Relaxed surfaces of UZnO4 (P2/c)

Miller indices refer to the conventional cell with roughly a = 4.8 Å, b = 5.9 Å, c = 5.3 Å, beta = 90.6°. A slab's termination, or an adsorbate's site, needn't be the most stable one. Unless it was free, the lattice is the bulk crystal's, which may come from another functional.

A (010) slab (16 O, 4 U and 4 Zn atoms), relaxed in r2SCAN:
24
Lattice="4.8496 0 0 0.1035 5.3989 0 0 0 25.5174" pbc="T T F"
O 3.68 2.918 7.809
O 1.325 5.18 7.809
Zn 2.451 1.35 8.323
U 0.078 4.049 8.839
O 3.766 0.48 9.461
O 1.135 2.22 9.461
O 3.838 3.188 10.48
O 1.167 4.911 10.48
U 0.026 1.35 11.066
Zn 2.502 4.049 11.797
O 3.589 0.372 12.234
O 1.313 2.327 12.234
O 3.64 3.072 13.284
O 1.364 5.027 13.284
Zn 2.451 1.35 13.721
U 0.078 4.049 14.452
O 3.786 0.488 15.037
O 1.115 2.211 15.037
O 3.818 3.179 16.057
O 1.187 4.919 16.057
U 0.026 1.35 16.679
Zn 2.502 4.049 17.195
O 3.628 0.219 17.708
O 1.273 2.481 17.708
